Relaxed structures: Ti3Cd on amorphous Al2O3

The learned potential PET-MAD made the oxide and the electrode by melting and quenching. DFT then relaxed the atoms toward forces of 0.1 eV/Å.

A periodic stack of oxide and electrode (Al58Cd16O87Ti49), relaxed in r2SCAN:
210
Lattice="10.5 0 0 0 10.5 0 0 0 26.553" pbc="T T T"
O 9.939 10.39 0.011
O 7.483 8.842 0.11
Al 9.925 3.706 0.393
O 1.766 6.417 0.651
O 6.74 6.369 0.693
Al 0.11 6.733 0.818
O 9.037 2.227 1.018
O 1.219 3.564 1.069
O 6.479 3.744 1.174
O 3.954 4.84 1.205
O 4.426 1.954 1.27
Al 7.235 2.116 1.297
O 9.788 5.27 1.419
O 2.254 9.798 1.447
Al 4.846 0.151 1.569
O 6.594 0.461 1.599
Al 9.824 0.715 1.591
O 5.403 8.783 1.824
Al 7.213 9.319 1.826
Al 4.891 3.515 1.962
Al 2.708 5.841 1.976
O 0.046 8.009 2.101
O 0.758 1.345 2.304
Al 6.855 6.295 2.481
Al 1.654 8.589 2.546
O 8.761 10.14 2.667
Al 1.31 3.161 2.801
O 2.951 7.452 2.781
O 7.701 7.846 2.78
Al 2.265 0.581 2.912
O 4.023 0.14 3.153
O 7.534 2.265 3.158
O 7.724 4.959 3.198
Al 9.453 4.988 3.152
Al 4.595 7.94 3.226
O 2.056 4.909 3.347
O 5.335 6.344 3.335
Al 9.314 8.114 3.42
O 10.299 3.547 3.646
O 2.533 2.204 3.666
O 5.288 3.672 3.657
O 1.443 9.764 3.875
Al 7.971 0.812 4.048
O 9.688 6.444 4.031
Al 7.096 3.657 4.317
Al 4.818 0.034 4.766
O 6.519 0.263 4.757
O 9.595 0.892 4.846
Al 4.797 5.01 4.773
O 4.683 8.754 4.794
Al 2.248 5.338 5.149
O 9.801 8.608 5.07
Al 9.946 2.632 5.184
Al 0.264 10.079 5.212
O 3.695 6.375 5.321
Al 2.721 2.392 5.422
O 8.358 3.21 5.493
O 3.392 4.002 5.552
O 6.347 4.878 5.577
Al 9.95 6.882 5.743
O 3.596 0.854 5.869
O 1.041 2.644 5.936
O 0.942 6.039 6
Al 4.374 7.732 6.219
O 1.077 10.293 6.687
O 8.624 6.562 6.817
Al 7.004 5.818 6.912
O 5.854 7.223 7.006
O 3.428 8.76 7.267
Al 2.717 10.411 7.29
Cd 0.612 2.752 8.223
Cd 8.191 2.231 8.42
Cd 1.183 5.859 8.428
Cd 9.939 9.912 8.564
Cd 6.434 10.344 8.658
Ti 8.747 6.876 8.927
Ti 5.865 7.323 9.009
Cd 3.82 5.221 9.219
Ti 3.356 8.181 9.211
Cd 4.612 2.054 9.308
Cd 6.817 4.589 9.378
Cd 2.207 0.267 10.049
Ti 9.691 4.512 10.051
Ti 0.931 7.945 10.206
Cd 2.09 3.098 10.614
Ti 8.132 9.186 10.624
Ti 9.81 1.857 10.766
Ti 6.915 1.538 11.086
Ti 5.414 9.284 11.12
Ti 5.018 4.136 11.54
Ti 7.02 6.787 11.479
Ti 1.787 5.695 11.556
Ti 9.623 6.816 11.664
Ti 4.18 6.938 11.681
Cd 10.486 9.731 12.036
Ti 7.765 3.945 12.22
Cd 4.157 1.242 12.285
Ti 2.762 9.14 12.437
Ti 10.391 4.02 12.739
Ti 1.248 1.613 12.949
Ti 8.813 1.274 13.097
Ti 3.055 3.781 13.377
Ti 8.136 8.742 13.386
Ti 1.046 7.232 13.597
Ti 5.966 5.619 13.695
Ti 5.17 8.388 13.708
Ti 5.729 2.965 14.034
Ti 6.381 0.247 14.081
Ti 8.628 5.942 14.155
Ti 3.567 6.296 14.362
Ti 1.063 10.101 14.557
Ti 8.592 3.178 14.94
Ti 1.322 4.869 15.12
Ti 3.324 1.428 15.187
Ti 9.153 0.304 15.626
Ti 0.669 2.257 15.581
Ti 6.928 7.754 15.575
Ti 9.927 7.957 15.588
Ti 2.456 8.427 15.707
Ti 3.987 4.046 15.979
Ti 6.741 4.804 16.11
Ti 6.472 1.937 16.366
Cd 4.807 9.763 16.548
Ti 9.566 5.048 16.734
Ti 4.337 6.748 16.961
Ti 1.082 0.23 17.19
Ti 1.5 6.395 17.298
Cd 7.59 9.809 17.578
Ti 9.289 2.328 17.666
Ti 1.665 3.617 17.873
Cd 7.748 6.769 18.077
Cd 4.505 2.161 18.241
Ti 10.169 8.455 18.298
Ti 2.593 8.589 18.454
Ti 7.195 3.83 18.739
Al 10.189 5.157 19.303
O 2.675 3.033 19.358
O 8.307 2.299 19.707
Al 2.636 6.076 19.661
O 3.692 9.017 20.043
O 6.819 10.026 20.113
O 6.546 4.693 20.172
O 0.133 3.646 20.308
Al 7.889 8.463 20.305
O 6.143 7.617 20.421
O 9.715 8.627 20.371
Al 7.138 1.208 20.601
Al 5.334 9.205 20.554
Al 1.804 2.932 20.845
O 1.889 7.355 20.788
O 0.724 1.383 20.94
O 3.913 5.735 20.929
Al 5.656 5.981 20.86
Al 9.628 2.159 21.023
O 9.978 5.93 21.019
Al 0.208 7.502 21.281
O 5.777 1.717 21.514
O 8.587 0.784 21.669
Al 3.112 8.392 21.69
O 2.875 1.907 21.997
O 1.819 4.424 22.039
Al 0.032 4.616 22.084
Al 1.632 0.712 22.241
O 7.751 8.558 22.208
O 4.738 9.378 22.236
O 1.89 9.494 22.302
Al 4.497 2.208 22.538
O 9.721 3.103 22.522
O 6.158 6.055 22.617
Al 3.226 5.32 22.709
O 4.517 3.959 22.922
Al 8.384 10.076 22.907
O 3.331 7.197 23.021
O 0.207 7.617 23.1
Al 6.811 7.537 23.328
Al 6.052 4.551 23.543
O 7.303 3.362 23.67
O 9.975 5.141 23.746
Al 5.353 10.055 23.736
O 6.987 0.193 23.771
O 0.777 0.531 23.763
Al 0.824 9.19 23.75
O 4.637 1.199 24.076
Al 9.184 3.534 24.195
O 9.446 9.448 24.2
Al 9.613 6.741 24.261
Al 7.232 1.775 24.491
O 7.907 6.936 24.507
O 5.773 8.471 24.509
O 2.874 5.482 24.622
O 8.941 1.728 24.674
Al 3.103 7.263 24.79
O 2.1 8.801 25.074
Al 0.009 1.164 25.23
O 5.717 4.878 25.251
O 0.306 3.066 25.395
O 3.562 3.202 25.707
Al 4.64 1.742 25.91
O 8.59 4.274 25.859
Al 4.037 5.037 25.911
O 9.996 7.467 25.905
Al 9.036 9.003 25.861
O 1.739 1.108 26.031
O 6.422 1.907 26.015
O 4.339 7.019 26.056
Al 1.917 2.857 26.159
Al 6.004 7.742 26.221
Al 2.534 10.068 26.298
Al 7.027 4.816 26.43
O 4.267 10.458 26.361

A periodic stack of oxide and electrode (Al58Cd16O87Ti49), relaxed in r2SCAN:
210
Lattice="10.5 0 0 0 10.5 0 0 0 26.8316" pbc="T T T"
Al 3.055 6.41 0.277
O 6.417 3.892 0.378
O 9.181 5.223 0.436
Al 0.535 1.012 0.53
O 6.478 6.382 0.485
Al 6.009 2.198 0.596
O 3.736 4.676 0.607
O 4.243 1.845 0.654
Al 3.756 0.114 0.866
O 1.937 10.368 0.874
Al 3.066 3.126 1.011
O 1.32 6.428 0.981
Al 7.522 5.122 1.132
Al 1.298 8.402 1.058
O 9.997 8.672 1.087
Al 5.919 8.005 1.168
O 4.262 7.208 1.529
Al 10.354 5.798 1.668
O 5.147 9.905 1.734
O 10.367 1.673 1.986
O 6.446 1.843 2.257
O 6.907 8.07 2.613
O 8.223 10.335 2.635
O 2.624 2.896 2.712
O 9.348 6.824 2.726
O 2.11 8.229 2.678
Al 6.486 0.08 2.789
O 0.444 4.548 2.765
O 7.657 4.743 2.836
Al 0.835 2.823 2.922
Al 8.863 8.639 2.92
Al 3.499 7.099 3.152
Al 6.929 3.198 3.41
Al 9.464 0.867 3.65
O 2.967 5.502 3.703
O 10.264 9.602 3.66
Al 1.12 8.639 4.039
O 8.228 2.212 4.101
O 5.321 3.599 4.068
Al 8.343 6.062 4.086
Al 3.42 3.733 4.236
O 0.412 1.889 4.319
Al 1.06 5.374 4.329
Al 6.33 8.061 4.319
O 4.39 8.021 4.434
O 6.236 9.935 4.45
O 8.298 8.081 4.661
O 6.625 6.354 4.887
O 1.145 7.09 4.896
O 9.759 5.362 4.952
O 1.738 3.947 5.161
O 1.883 9.666 5.211
O 3.854 2.514 5.628
Al 3.446 8.931 5.721
O 9.323 0.663 5.756
Al 8.338 2.315 5.916
Al 0.772 2.642 5.873
Al 5.564 3.183 5.855
O 7.35 3.949 5.857
Al 0.39 10.38 6.134
Al 6.122 10.465 6.149
O 6.557 1.672 6.321
O 4.313 10.352 6.291
Al 8.567 8.207 6.431
Al 6.725 5.548 6.526
O 9.787 3.273 6.602
O 1.502 1.233 6.693
Al 9.625 5.089 6.721
Al 1.123 7.387 6.701
O 10.32 8.696 6.683
O 5.135 4.65 6.807
Al 3.341 1.342 6.867
O 8.376 6.433 6.892
O 2.773 7.887 6.942
O 7.156 9.217 6.963
O 0.621 5.844 7.418
Ti 4.882 4.622 8.71
Cd 4.088 7.429 8.753
Ti 5.732 1.725 9.027
Ti 6.807 9.604 8.983
Ti 1.597 5.341 9.19
Cd 2.938 2.556 9.296
Cd 6.727 6.731 9.342
Cd 8.631 1.373 9.498
Cd 7.785 4.046 9.542
Cd 3.777 10.247 9.517
Cd 9.744 9.318 9.787
Ti 0.151 3.302 10.484
Ti 9.444 6.452 10.478
Ti 1.826 7.795 10.477
Cd 1.343 0.49 10.953
Ti 5.438 3.397 11.148
Ti 5.204 8.714 11.222
Ti 4.059 6.114 11.349
Ti 6.557 0.725 11.462
Ti 2.67 3.858 11.702
Ti 7.713 8.435 11.674
Ti 0.701 5.553 11.816
Ti 3.936 1.346 12.035
Ti 6.8 5.724 11.958
Cd 9.368 0.93 12.342
Ti 8.541 3.687 12.443
Ti 0.142 8.406 12.441
Ti 2.828 8.863 12.605
Ti 9.056 6.484 13.257
Ti 0.593 3.288 13.428
Ti 5.045 10.058 13.618
Ti 4.837 4.811 13.658
Ti 2.364 6.081 13.656
Ti 6.178 2.225 13.766
Ti 5.86 7.411 13.797
Ti 2.056 0.684 13.92
Ti 7.545 9.931 14.229
Ti 3.203 2.98 14.536
Cd 10.222 10.062 14.695
Ti 7.418 4.746 14.767
Ti 8.747 2.217 14.972
Ti 3.468 8.188 15.124
Ti 0.818 7.59 15.235
Ti 8.369 7.517 15.637
Ti 9.995 5.02 15.681
Ti 4.239 0.827 15.767
Ti 5.552 3.41 16.116
Ti 5.029 6.111 16.248
Ti 5.783 8.805 16.202
Cd 0.798 2.404 16.314
Ti 2.39 5.25 16.318
Ti 6.867 0.956 16.485
Cd 1.765 10.151 16.825
Ti 9.277 0.214 17.169
Ti 7.557 5.422 17.489
Ti 8.487 2.845 17.639
Cd 3.25 2.722 17.715
Ti 3.061 7.664 17.764
Cd 10.37 6.996 17.853
Cd 7.849 8.674 18.267
Cd 4.911 0.452 18.562
Ti 1.024 4.549 18.589
Ti 3.852 5.354 18.677
Ti 6.067 3.254 18.765
Al 10.459 1.261 19.446
Ti 7.675 0.902 19.504
O 3.486 8.658 19.484
O 0.52 2.973 19.84
O 2.318 5.283 20.061
O 6.745 7.397 20.058
O 0.738 10.17 20.121
Al 5.006 7.923 20.25
Al 6.45 5.457 20.316
Al 0.659 6.607 20.545
O 6.028 3.651 20.61
O 4.679 6.065 20.579
Al 2.25 9.381 20.572
O 9.232 0.926 20.88
O 9.718 7.695 20.962
Al 9.738 9.598 21.128
Al 7.978 7.492 21.322
O 1.845 7.799 21.337
Al 0.705 3.561 21.502
Al 3.458 4.927 21.467
O 5.13 9.096 21.527
O 6.946 1.194 21.638
O 2.415 3.463 21.907
O 0.35 5.318 21.891
O 7.344 5.936 21.984
O 8.067 9.124 21.968
O 2.665 10.391 22.027
Al 5.901 2.647 22.085
Al 8.623 1.991 22.379
O 10.186 2.713 22.596
O 4.686 4.009 22.636
O 0.037 9.841 22.734
Al 4.371 10.061 22.739
O 4.609 1.461 22.798
Al 7.163 10.33 22.796
O 7.406 3.275 22.926
O 3.222 5.965 22.942
Al 2.432 7.49 22.957
Al 1.406 0.347 23.222
Al 3.396 2.692 23.166
Al 7.372 4.944 23.476
Al 0.094 5.655 23.596
O 3.474 8.682 23.749
O 8.317 0.823 23.794
O 0.859 7.253 23.826
O 5.893 9.94 23.938
O 1.949 1.83 23.969
Al 4.282 5.137 24.129
O 8.929 5.422 24.243
Al 0.025 8.805 24.183
O 3.363 3.687 24.725
O 6.035 5.07 24.673
O 1.374 9.875 24.782
O 0.674 4.562 24.953
O 9.171 8.487 25.122
Al 1.743 3.152 25.154
Al 2.894 9.154 25.327
Al 8.423 1.389 25.462
O 4.076 6.214 25.613
O 8.991 2.932 25.75
Al 9.511 4.507 25.672
Al 5.986 10.087 25.679
O 4.242 10.032 26.068
O 6.729 1.166 26.152
O 9.556 0.389 26.447
Al 5.387 5.239 26.436
O 2.416 8.054 26.541
Al 8.869 9.183 26.649
O 6.981 9.029 26.749
O 1.603 2.522 26.826

A periodic stack of oxide and electrode (Al58Cd16O87Ti49), relaxed in r2SCAN:
210
Lattice="10.5 0 0 0 10.5 0 0 0 27.1014" pbc="T T T"
O 3.503 5.294 0.03
O 4.272 2.341 0.141
O 9.733 7.464 0.19
O 6.331 4.163 0.527
Al 5.457 8.553 0.479
Al 4.626 4.037 0.583
O 3.585 8.375 0.645
O 5.439 10.282 0.682
O 7.208 8.253 0.833
O 10.292 1.785 0.866
Al 1.957 5.452 1.012
Al 10.466 3.558 1.102
O -0.001 9.681 1.344
Al 5.174 1.303 1.378
O 1.59 3.831 1.853
O 0.933 6.618 1.89
Al 7.175 3.761 1.968
Al 10.236 7.925 1.954
O 8.997 4.086 2.103
O 6.748 1.952 2.196
Al 0.119 0.695 2.27
O 4.178 4.042 2.33
O 5.376 7.325 2.251
Al 3.693 7.973 2.34
Al 7.119 7.809 2.649
O 4.019 1.495 2.704
O 8.757 7.03 2.67
O 3.111 6.35 2.759
Al 2.749 2.886 2.857
O 1.59 1.241 3.018
Al 4.816 5.577 3.03
O 6.611 4.988 3.163
Al 7.486 0.743 3.288
O 6.949 9.545 3.316
O 9.264 0.709 3.376
Al 9.068 5.403 3.409
O 3.207 9.152 3.424
Al 3.029 0.325 3.584
Al 1.507 6.64 3.616
O 0.462 8.179 3.746
O 0.183 5.496 4.136
O 2.401 3.262 4.614
O 6.986 7.329 4.563
O 4.852 5.791 4.759
O 7.439 1.102 5.05
O 8.338 4.821 4.98
Al 7.028 8.997 5.049
Al 6.656 5.625 5.065
Al 9.308 0.668 5.225
O 3.285 0.812 5.246
O 2.168 6.33 5.347
Al 10.332 8.693 5.316
O 9.902 2.337 5.448
O 8.717 9.419 5.433
Al 0.997 3.034 5.728
O 0.521 10.315 5.706
Al 3.547 2.57 5.917
Al 0.531 5.908 5.862
Al 3.728 5.922 6.096
O 5.757 9.658 6.14
Al 8.979 3.71 6.208
Al 2.064 0.307 6.434
O 5.268 2.307 6.37
O 10.331 7.362 6.42
Al 6.405 0.926 6.535
O 0.166 4.373 6.594
O 3.782 4.244 6.71
O 6.419 5.19 6.779
O 1.96 2.071 6.877
O 4.077 7.21 7.278
Al 5.46 3.848 7.414
Al 4.616 8.945 7.427
O 8.041 3.006 7.468
O 2.998 9.813 7.509
Cd 7.818 9.654 8.265
Cd 6.912 6.656 8.729
Cd 10.197 7.525 8.689
Ti 7.773 1.821 8.831
Cd 1.77 2.238 9.252
Ti 3.83 7.148 9.347
Ti 3.09 9.834 9.565
Cd 10.146 10.461 9.59
Cd 5.01 1.617 9.841
Cd 4.363 4.36 9.869
Cd 1.365 5.312 9.927
Ti 5.65 9.219 10.238
Cd 9.012 5.642 10.69
Cd 7.006 3.666 10.832
Ti 8.26 8.374 10.75
Cd 9.665 2.468 11.172
Ti 0.93 8.036 11.249
Ti 5.981 6.528 11.5
Ti 1.602 0.325 11.572
Ti 2.343 3.017 11.852
Ti 3.625 8.35 11.858
Ti 3.215 5.698 12.024
Ti 4.484 0.333 12.297
Ti 7.197 1.116 12.537
Ti 4.796 3.294 12.688
Ti 9.577 10.042 12.68
Ti 0.38 4.763 12.767
Ti 9.252 7.284 13.127
Ti 6.644 8.82 13.071
Ti 7.896 4.705 13.294
Ti 0.45 1.954 13.621
Ti 1.501 9.57 13.793
Ti 5.149 5.713 13.947
Ti 1.588 6.948 13.861
Ti 2.988 1.469 14.284
Ti 2.753 4.374 14.365
Ti 5.536 0.315 14.733
Ti 4.112 8.124 14.654
Ti 6.125 3.158 14.831
Ti 8.719 2.453 14.915
Ti 8.149 10.126 15.025
Ti 9.799 5.427 15.148
Ti 7.406 6.717 15.214
Ti 10.171 8.199 15.677
Ti 0.148 0.486 15.987
Cd 0.95 3.268 16.268
Ti 2.329 9.268 16.344
Ti 3.928 2.881 16.433
Ti 1.94 6.549 16.537
Ti 4.703 5.643 16.57
Ti 6.153 8.495 16.66
Ti 6.947 1.626 16.87
Ti 7.433 4.438 16.942
Cd 4.571 0.191 17.646
Ti 8.498 7.327 17.741
Cd 8.79 10.13 17.892
Cd 10.314 5.326 18.033
Cd 1.984 1.305 18.07
Ti 9.233 2.54 18.091
Ti 3.843 7.76 18.186
Ti 2.767 4.672 18.334
Ti 0.64 8.319 18.282
Ti 6.215 6.418 18.529
Ti 5.389 3.346 18.562
Ti 6.828 8.97 19.405
Al 7.943 4.486 19.582
O 8.941 3.036 20.022
O 1.998 5.041 20.21
O 3.674 7.834 20.198
O 0.955 8.101 20.295
O 5.514 2.672 20.358
Al 2.208 6.812 20.384
O 5.502 10.08 20.484
Al 8.592 7.071 20.67
O 7.553 5.584 21.044
Al 6.108 1.15 21.061
O 0.826 2.418 21.068
Al 4.064 9.29 21.118
O 2.563 10.325 21.144
O 10.116 0.126 21.226
O 7.819 8.62 21.221
Al 9.574 1.959 21.301
Al 0.971 9.508 21.299
O 7.814 1.062 21.511
Al 1.733 3.89 21.488
O 3.164 2.841 21.61
Al 2.169 1.418 21.769
Al 8.571 10.023 21.901
Al 4.814 3.348 21.973
O 4.738 5.195 21.951
O 2.264 6.682 22.239
O 9.601 6.845 22.307
O 5.123 1.216 22.528
Al 6.538 5.286 22.511
O 6.56 3.477 22.551
O 4.221 8.626 22.763
Al 4.056 6.635 22.901
O 9.536 2.636 23.048
Al 0.752 7.177 23.029
O 0.804 8.934 22.97
O 1.409 1.016 23.317
O 1.474 3.999 23.275
O 5.933 6.729 23.417
Al 7.933 3.133 23.586
O 8.926 10.094 23.634
O 8 4.933 23.851
Al 8.93 6.389 23.931
O 4.427 3.362 23.957
Al 5.313 1.869 24.128
Al 0.682 2.469 24.141
Al 0.242 10.256 24.126
Al 4.417 9.631 24.26
Al 2.92 4.154 24.385
O 3.435 5.888 24.485
O 7.086 1.783 24.574
O 0.085 6.456 24.563
O 6.242 9.484 24.602
Al 6.385 7.68 24.781
Al 7.732 0.102 24.86
O 4.18 0.768 24.957
O 8.095 7.497 25.112
O 10.347 1.297 25.22
O 3.355 8.635 25.219
O 2.136 2.865 25.384
O 0.575 9.376 25.653
Al 3.599 6.865 26.029
Al 3.068 1.541 26.163
O 5.376 7.355 26.176
Al 0.281 6.481 26.317
O 8.578 10.138 26.341
Al 2.184 9.039 26.504
O 1.869 7.124 26.574
Al 10.48 0.303 26.734
Al 8.437 8.412 26.701
O 2.075 0.323 26.921
O 0.427 4.86 27.03

A periodic stack of oxide and electrode (Al58Cd16O87Ti49), relaxed in r2SCAN:
210
Lattice="10.5 0 0 0 10.5 0 0 0 27.9575" pbc="T T T"
O 1.643 1.312 0.043
Al 1.333 8.261 0.141
O 7.752 9.739 0.168
Al 3.506 1.28 0.292
O 4.391 2.825 0.253
O 5.459 7.577 0.543
O 4.853 0.024 0.58
Al 9.167 5.367 0.589
Al 1.937 5.613 0.617
Al 4.207 8.88 0.742
O 8.579 3.671 0.795
Al 5.956 3.311 0.881
Al 9.496 9.673 0.965
Al 6.529 0.132 1.059
O 9.661 0.886 1.111
O 6.918 1.846 1.14
O 8.021 6.463 1.12
O 0.273 5.222 1.268
O 2.285 7.181 1.4
O 0.888 9.475 1.525
Al 1.016 0.951 1.732
Al 8.73 2.2 1.827
O 5.634 4.861 1.827
Al 6.467 6.58 1.758
O 2.878 1.354 2.17
O 2.501 4.62 2.212
O 0.289 2.565 2.42
O 9.13 8.903 2.472
O 3.827 9.024 2.484
Al 0.818 4.228 2.657
O 6.517 9.849 2.656
Al 4.134 4.809 2.873
Al 2.879 7.618 2.965
O 8.114 2.111 3.442
O 4.168 6.477 3.43
O 6.81 7.334 3.388
Al 0.224 9.116 3.351
O 0.514 0.362 3.588
Al 7.792 8.927 3.626
Al 4.986 9.751 3.632
Al 3.541 1.993 3.693
O 5.006 0.98 4.04
O 4.449 3.542 4.042
O 1.464 7.912 3.954
Al 0.347 2.059 4.225
O 0.068 4.147 4.241
Al 6.826 1.423 4.397
Al 5.483 7.038 4.564
O 2.095 2.469 4.663
O 9.448 8.784 4.79
O 4.977 8.629 4.926
O 7.593 10.381 4.912
O 5.812 5.538 5.436
O 2.242 5.571 5.448
Al 1.541 7.16 5.647
O 9.956 1.503 5.731
Al 9.198 10.394 5.652
O 6.596 2.526 5.773
Al 10.241 4.834 5.824
Al 5.277 3.831 5.887
Al 2.335 3.873 5.867
O 10.389 6.571 6.06
O 8.559 4.555 6.225
Al 9.253 7.871 6.395
O 7.647 7.301 6.488
Al 7.183 5.675 6.605
O 1.729 8.555 6.62
O 3.79 3.486 6.712
O 0.768 3.672 6.771
Al 7.738 3.171 7.019
O 9.629 9.484 7.142
Al 0.068 2.136 7.349
O 6.437 4.309 7.506
Al 0.885 9.548 7.749
O 1.118 0.854 7.897
O 8.974 2.481 8.078
Cd 3.463 3.049 8.999
Cd 5.333 9.084 9.373
Cd 7.655 0.338 9.738
Cd 6.275 3.619 9.781
Cd 2.443 8.285 9.763
Ti 1.496 0.612 9.901
Cd 9.977 6.012 10.003
Ti 9.154 2.766 10.212
Ti 10.159 8.883 10.224
Cd 7.555 7.575 10.352
Cd 2.263 5.486 10.518
Cd 5.053 6.192 10.804
Ti 4.698 0.988 10.861
Ti 1.157 2.826 11.606
Ti 4.167 3.529 11.656
Ti 10.031 0.564 11.942
Ti 7.932 5.033 11.91
Ti 4.154 8.991 11.992
Ti 7.025 2.286 12.097
Ti 7.201 9.857 12.269
Ti 2.537 0.588 12.543
Ti 1.199 8.548 12.45
Ti 0.292 5.368 12.743
Ti 9.208 7.828 12.768
Ti 9.341 2.946 13.101
Ti 6.314 7.276 13.126
Cd 3.299 6.425 13.252
Ti 4.899 1.743 13.563
Ti 5.754 4.626 13.841
Cd 2.79 3.565 14.046
Ti 0.886 1.572 14.319
Ti 5.406 9.824 14.268
Ti 7.976 0.814 14.504
Ti 8.502 5.968 14.515
Ti 2.661 9.162 14.61
Ti 0.766 7.049 14.709
Ti 10.231 9.631 14.761
Ti 7.623 8.601 15.182
Ti 7.753 3.408 15.344
Cd 0.365 4.341 15.463
Ti 4.95 7.559 15.589
Ti 3.407 0.978 15.932
Ti 5.137 3.024 16.127
Ti 3.407 5.356 16.06
Ti 9.787 1.815 16.405
Ti 6.482 5.512 16.535
Ti 6.244 0.428 16.612
Ti 9.64 7.678 16.993
Ti 1.168 10.079 16.993
Ti 1.823 6.993 17.215
Ti 8.858 9.929 17.337
Cd 1.996 2.919 17.376
Ti 3.702 9.196 17.422
Ti 9.054 5.028 17.499
Ti 6.89 7.98 17.897
Ti 7.317 2.888 17.959
Ti 4.551 6.604 18.247
Ti 4.893 1.312 18.367
Ti 4.376 3.942 18.841
Cd 10.28 1.001 19.132
Ti 1.445 8.563 19.138
O 8.6 4.326 19.285
Ti 6.933 5.521 19.348
Ti 2.647 0.586 19.359
Cd 7.267 0.156 19.536
Al 8.906 8.021 19.827
Cd 4.775 9.087 20.04
Al 9.745 3.971 20.624
O 0.103 8.263 20.57
O 3.955 3.953 20.814
O 0.639 4.944 20.79
O 10.156 2.275 20.889
Al 4.636 5.66 20.979
O 2.524 1.099 21.27
O 8.123 7.91 21.532
O 8.125 0.456 21.819
Al 3.247 2.651 21.76
O 6.307 5.663 21.764
O 8.486 3.748 21.97
Al 1.812 5.292 21.973
Al 8.926 1.967 22.072
O 3.36 6.214 22.137
Al 0.788 8.278 22.168
O 2.431 8.886 22.349
Al 3.581 10.477 22.296
Al 8.474 9.398 22.459
Al 6.851 7.279 22.74
O 2.221 3.7 22.829
O 4.266 1.768 22.903
Al 7.229 4.567 22.894
O 0.932 6.634 22.881
O 10.15 9.242 23.139
Al 3.489 7.693 23.238
O 5.24 7.796 23.301
O 7.324 8.911 23.682
O 9.311 1.776 23.8
O 6.553 3.365 23.897
O 7.642 6.042 23.857
O 4.016 9.953 23.999
Al 5.317 2.218 24.24
Al 5.726 9.433 24.3
O 9.931 4.724 24.538
Al 0.574 6.061 24.496
Al 2.492 3.586 24.581
O 6.381 0.783 24.729
Al 10.008 3.015 24.873
O 2.074 5.249 24.947
Al 10.368 9.178 24.901
Al 8.12 1.057 24.977
O 2.902 7.731 24.964
O 10 7.372 25.105
O 4.113 3.26 25.25
O 1.197 2.508 25.291
Al 8.572 6.246 25.346
O 1.29 10.001 25.504
O 8.904 10.031 25.545
Al 3.362 9.457 25.715
O 5.208 8.881 25.962
O 8.718 2.419 26.052
Al 2.898 6.314 26.136
O 4.749 6 26.207
Al 1.706 1.051 26.262
O 7.494 7.424 26.274
O 3.429 0.731 26.377
Al 5.747 7.364 26.671
Al 4.523 4.163 26.788
O 8.845 5.186 26.774
Al 8.406 8.835 26.788
Al 8.019 3.651 27.042
O 1.414 6.722 27.137
O 6.319 3.931 27.184
O 3.003 4.869 27.404
O 2.933 8.877 27.483
O 10.02 8.632 27.561
